Relaxed structures: Pnma MoGe2(101) on Fm-3m Cu(100)

1 cell of MoGe2(101) on 6 of Cu(100), with [010] along [001]; the film is strained by +3.4% and +0.6% in the plane and −1.0% along its normal. The learned potential PET-MAD placed the film on the substrate, for up to three pairs of terminations. DFT then relaxed up to 6 Å on each side of the interface, with the rest of the substrate held and the rest of the film rigid, and the same atoms of each slab alone.

The interface (42 Cu, 24 Ge and 12 Mo atoms), relaxed in r2SCAN+rVV10:
78
Lattice="2.5239 2.5239 0 -7.5718 7.5718 0 0 0 40.32" pbc="T T F"
Cu 0 2.523 7.091
Cu 2.524 2.523 7.091
Cu -2.524 5.047 7.091
Cu 0 5.047 7.091
Cu -5.048 7.57 7.091
Cu -2.524 7.571 7.091
Cu 1.261 1.261 8.809
Cu -1.263 3.784 8.809
Cu 1.261 3.784 8.809
Cu -3.787 6.308 8.809
Cu -1.263 6.308 8.809
Cu -3.787 8.832 8.809
Cu 0.001 0.001 10.586
Cu -2.523 2.525 10.586
Cu 0.001 2.525 10.586
Cu -5.047 5.049 10.586
Cu -2.523 5.049 10.586
Cu -5.047 7.573 10.586
Cu -1.262 1.262 12.34
Cu 1.262 1.262 12.34
Cu -3.786 3.786 12.34
Cu -1.262 3.786 12.34
Cu -6.31 6.31 12.34
Cu -3.786 6.31 12.34
Cu -0.044 0.044 14.096
Cu -2.53 2.53 14.13
Cu -0.054 2.578 14.117
Cu -5 5 14.081
Cu -2.474 4.998 14.126
Cu -5.049 7.572 14.069
Cu -6.294 6.294 15.7
Cu 1.174 1.349 15.803
Cu -3.708 6.232 15.804
Cu -1.335 1.335 15.953
Cu -3.718 3.718 15.983
Cu -1.269 3.793 16.045
Cu -5.082 7.605 17.268
Cu -2.508 7.555 17.539
Cu -4.996 10.044 17.536
Cu -0.003 2.526 17.756
Cu -2.516 5.04 17.875
Cu -0.043 5.09 18.138
Ge -4.127 6.65 19.151
Ge 1.471 3.576 19.517
Mo -5.997 8.519 19.539
Ge -1.645 4.168 20.094
Mo -4.287 4.287 20.24
Ge -3.773 8.819 20.878
Ge 0.411 2.113 21.465
Mo 0.323 4.724 21.841
Ge -3.752 6.276 21.91
Ge -3.902 3.904 22.831
Mo -5.49 8.012 22.76
Ge -0.511 0.511 23.231
Ge -1.388 3.91 23.856
Mo -3.375 5.905 24.478
Ge -3.567 8.605 24.527
Ge 1.096 1.435 25.201
Mo 0.904 4.135 25.25
Ge -3.604 3.613 25.857
Ge -4.494 7.01 26.511
Ge -1.078 3.597 26.892
Mo -4.562 9.606 26.988
Mo -2.803 5.329 27.78
Ge -1.241 1.241 27.876
Ge -2.886 7.933 28.272
Ge -6.299 8.819 28.921
Mo -0.735 3.255 29.478
Ge -0.914 5.961 29.567
Ge -3.859 6.382 30.256
Mo -4.035 9.079 30.288
Ge 1.555 3.488 30.873
Ge -1.892 4.418 31.545
Mo -4.451 4.451 31.914
Ge -5.997 8.515 32.105
Mo -0.255 2.776 32.591
Ge -3.539 8.579 32.919
Ge -2.783 2.784 33.289

The strained slab of Pnma MoGe2(101) alone (24 Ge and 12 Mo atoms), relaxed in r2SCAN+rVV10:
36
Lattice="2.5239 2.5239 0 -7.5718 7.5718 0 0 0 28" pbc="T T F"
Ge -4.213 6.734 6.827
Ge 1.492 3.553 7.374
Mo -6.017 8.538 7.365
Mo -1.813 6.858 8.063
Ge -1.736 4.257 8.192
Ge -3.774 8.818 8.599
Ge 0.397 2.124 9.265
Mo 0.31 4.735 9.717
Ge -3.787 6.309 9.694
Ge -3.941 3.941 10.649
Mo -5.509 8.028 10.553
Ge 2 3.046 11.045
Ge -1.427 3.947 11.702
Mo -3.404 5.932 12.293
Ge -3.596 8.632 12.342
Ge 1.067 1.462 13.016
Mo 0.875 4.162 13.064
Ge -3.633 3.64 13.672
Ge -4.523 7.037 14.326
Ge -1.107 3.624 14.706
Mo -4.591 9.633 14.803
Mo -2.832 5.356 15.595
Ge 1.254 3.792 15.691
Ge -2.915 7.959 16.087
Ge 1.244 1.274 16.736
Mo -0.764 3.282 17.293
Ge -0.944 5.988 17.382
Ge -3.888 6.409 18.071
Mo -4.064 9.106 18.103
Ge 1.526 3.515 18.688
Ge -1.921 4.444 19.36
Mo -1.956 7.002 19.729
Ge -6.026 8.542 19.919
Mo -0.284 2.803 20.406
Ge -3.568 8.606 20.734
Ge -0.288 5.335 21.103

The interface (42 Cu, 24 Ge and 12 Mo atoms), relaxed in r2SCAN+rVV10:
78
Lattice="2.5239 2.5239 0 -7.5718 7.5718 0 0 0 40.32" pbc="T T F"
Cu 0 2.523 7.105
Cu 2.524 2.523 7.105
Cu -2.524 5.047 7.105
Cu 0 5.047 7.105
Cu -5.048 7.57 7.105
Cu -2.524 7.571 7.105
Cu 1.261 1.261 8.823
Cu -1.263 3.784 8.823
Cu 1.261 3.784 8.823
Cu -3.787 6.308 8.823
Cu -1.263 6.308 8.823
Cu -3.787 8.832 8.823
Cu 0.001 0.001 10.601
Cu -2.523 2.525 10.601
Cu 0.001 2.525 10.601
Cu -5.047 5.049 10.601
Cu -2.523 5.049 10.601
Cu -5.047 7.573 10.601
Cu -1.262 1.262 12.354
Cu 1.262 1.262 12.354
Cu -3.786 3.786 12.354
Cu -1.262 3.786 12.354
Cu -6.31 6.31 12.354
Cu -3.786 6.31 12.354
Cu -2.529 2.529 14.116
Cu 0.02 2.504 14.117
Cu -5.087 5.087 14.128
Cu -2.567 5.091 14.13
Cu -7.541 7.541 14.121
Cu -5.047 7.572 14.11
Cu -1.274 3.798 15.815
Cu -3.881 3.881 15.85
Cu -1.206 1.206 15.859
Cu -6.239 8.764 15.899
Cu -6.299 6.299 16.015
Cu -3.888 6.412 15.97
Cu -2.578 2.578 17.412
Cu 0.102 2.422 17.547
Cu -2.626 5.15 17.511
Cu -7.504 7.504 17.803
Cu -5.096 7.62 17.93
Cu -5.16 5.16 18.067
Ge -1.306 1.306 19.281
Mo -1.315 3.839 19.278
Ge -3.22 5.744 19.737
Ge -4.08 9.126 19.959
Mo 0.829 1.695 20.686
Ge -3.312 3.313 20.791
Mo -2.509 7.556 21.555
Ge -0.901 3.426 21.744
Ge -5.111 7.633 21.912
Ge -0.882 0.882 22.654
Mo -2.892 2.894 23.345
Ge -3.109 5.631 23.364
Ge -3.48 8.525 23.985
Mo -6.192 8.715 24.041
Ge -0.604 3.137 24.676
Ge -1.493 6.534 25.33
Ge 1.923 3.12 25.71
Mo -4.086 6.605 25.807
Mo -2.327 2.329 26.599
Ge -5.812 8.336 26.695
Ge -2.396 4.925 27.075
Ge -3.285 8.32 27.73
Mo 2.267 2.777 28.317
Ge -0.427 2.949 28.401
Ge -0.821 5.866 29.062
Mo -3.543 6.061 29.067
Ge -5.577 8.096 29.736
Ge 1.145 3.899 30.43
Ge -3.038 8.081 30.67
Mo -1.472 3.99 30.846
Mo -4.781 9.822 31.613
Ge -3.195 5.718 31.674
Ge 0.18 2.34 32.24
Ge -0.888 5.934 32.752
Ge -5.266 7.785 33.23
Mo -2.738 7.784 33.16

The strained slab of Pnma MoGe2(101) alone (24 Ge and 12 Mo atoms), relaxed in r2SCAN+rVV10:
36
Lattice="2.5239 2.5239 0 -7.5718 7.5718 0 0 0 28" pbc="T T F"
Mo -1.32 3.846 6.989
Ge -1.33 1.332 7.118
Ge -3.2 5.725 7.422
Ge -6.777 6.778 7.953
Ge -3.378 3.38 8.493
Mo 0.738 1.787 8.629
Mo -5.102 5.102 9.318
Ge -0.989 3.516 9.485
Ge -5.179 7.704 9.758
Ge -1.001 1.003 10.516
Mo -2.987 2.99 11.106
Ge -3.193 5.718 11.126
Ge -3.563 8.61 11.794
Mo -6.275 8.799 11.865
Ge -0.695 3.229 12.472
Ge -1.584 6.626 13.127
Ge 1.832 3.213 13.507
Mo -4.176 6.698 13.604
Mo -2.417 2.421 14.396
Ge -5.902 8.428 14.492
Ge -2.487 5.018 14.872
Ge -3.376 8.412 15.526
Mo 2.176 2.869 16.113
Ge -0.518 3.041 16.197
Ge -0.911 5.958 16.858
Mo -3.633 6.153 16.863
Ge -5.668 8.188 17.532
Ge 1.054 3.991 18.227
Ge -3.128 8.173 18.467
Mo -1.563 4.083 18.642
Mo -4.871 9.915 19.409
Ge -3.286 5.811 19.47
Ge 0.09 2.433 20.036
Ge -3.502 3.503 20.549
Ge -5.357 7.878 21.027
Mo -2.829 7.876 20.956

The interface (42 Cu, 24 Ge and 12 Mo atoms), relaxed in r2SCAN+rVV10:
78
Lattice="2.5239 2.5239 0 -7.5718 7.5718 0 0 0 40.32" pbc="T T F"
Cu 0 2.523 7.058
Cu 2.524 2.523 7.058
Cu -2.524 5.047 7.058
Cu 0 5.047 7.058
Cu -5.048 7.57 7.058
Cu -2.524 7.571 7.058
Cu 1.261 1.261 8.776
Cu -1.263 3.784 8.776
Cu 1.261 3.784 8.776
Cu -3.787 6.308 8.776
Cu -1.263 6.308 8.776
Cu -3.787 8.832 8.776
Cu 0.001 0.001 10.554
Cu -2.523 2.525 10.554
Cu 0.001 2.525 10.554
Cu -5.047 5.049 10.554
Cu -2.523 5.049 10.554
Cu -5.047 7.573 10.554
Cu -1.262 1.262 12.308
Cu 1.262 1.262 12.308
Cu -3.786 3.786 12.308
Cu -1.262 3.786 12.308
Cu -6.31 6.31 12.308
Cu -3.786 6.31 12.308
Cu 0 0 14.098
Cu -2.524 2.524 14.055
Cu 0.005 2.518 14.077
Cu -5.055 5.055 14.054
Cu -2.528 5.052 14.053
Cu -5.05 7.574 14.07
Cu -3.806 3.806 15.792
Cu -1.261 3.785 15.809
Cu -3.799 6.323 15.836
Cu -6.3 8.824 15.821
Cu -1.309 1.309 15.873
Cu -6.261 6.26 15.88
Cu -2.51 5.034 17.394
Cu -0.01 0.009 17.485
Cu -0.1 2.624 17.642
Cu -4.964 7.488 17.643
Cu -2.598 2.598 17.796
Cu -5.022 5.022 18.056
Ge -6.259 8.782 19.168
Ge -2.971 5.495 19.546
Mo -1.212 1.212 19.694
Ge -2.973 2.972 20.329
Mo -4.583 7.106 20.431
Ge -7.142 7.141 20.902
Ge -0.491 3.015 21.507
Mo -2.461 4.986 22.052
Ge -5.189 5.189 22.131
Ge -5.563 8.085 22.836
Mo 1.812 3.234 22.906
Ge -2.692 2.693 23.455
Ge -3.578 6.105 24.114
Ge -0.175 2.696 24.518
Mo -3.659 8.705 24.615
Mo -1.9 4.428 25.407
Ge -0.337 0.34 25.503
Ge -4.493 4.501 25.883
Ge -5.383 7.895 26.537
Mo 0.207 2.325 27.145
Ge 0.015 5.025 27.194
Ge -2.893 5.427 27.869
Mo -3.086 8.127 27.917
Ge -0.038 0.04 28.526
Ge -0.933 3.457 29.157
Ge -5.095 7.614 29.54
Mo -3.528 3.528 29.619
Mo 0.738 1.787 30.458
Ge -2.735 7.78 30.49
Ge -1.873 1.875 30.931
Ge -2.754 5.28 31.553
Ge -4.804 9.849 32.026
Mo -4.728 7.247 32.103
Mo -3.037 3.041 32.816
Ge -0.465 2.993 32.811
Ge -4.833 4.838 33.315

The strained slab of Pnma MoGe2(101) alone (24 Ge and 12 Mo atoms), relaxed in r2SCAN+rVV10:
36
Lattice="2.5239 2.5239 0 -7.5718 7.5718 0 0 0 28" pbc="T T F"
Ge -6.298 8.824 6.843
Ge -3.005 5.531 7.292
Mo -1.247 1.249 7.561
Ge -3.059 3.062 8.101
Mo -4.624 7.151 8.233
Ge -7.19 7.192 8.606
Ge -0.553 3.079 9.309
Mo -2.496 5.023 9.88
Ge -5.221 5.224 9.913
Ge -5.586 8.111 10.6
Mo -0.737 0.739 10.684
Ge -2.725 2.729 11.244
Ge -3.621 6.15 11.906
Ge -0.212 2.735 12.308
Mo -6.22 6.22 12.405
Mo -1.937 4.468 13.197
Ge -0.374 0.379 13.293
Ge -4.53 4.54 13.673
Ge -5.42 7.934 14.328
Mo 0.17 2.365 14.936
Ge -0.022 5.064 14.985
Ge -2.93 5.466 15.659
Mo -3.123 8.166 15.708
Ge -0.075 0.08 16.317
Ge -0.97 3.497 16.947
Ge -5.131 7.654 17.33
Mo -3.565 3.567 17.41
Mo 0.701 1.826 18.248
Ge -2.772 7.819 18.281
Ge -1.91 1.914 18.722
Ge -2.791 5.319 19.343
Ge -7.365 7.365 19.817
Mo -4.765 7.286 19.893
Ge -0.502 3.032 20.602
Mo -3.074 3.08 20.607
Ge -4.87 4.878 21.106
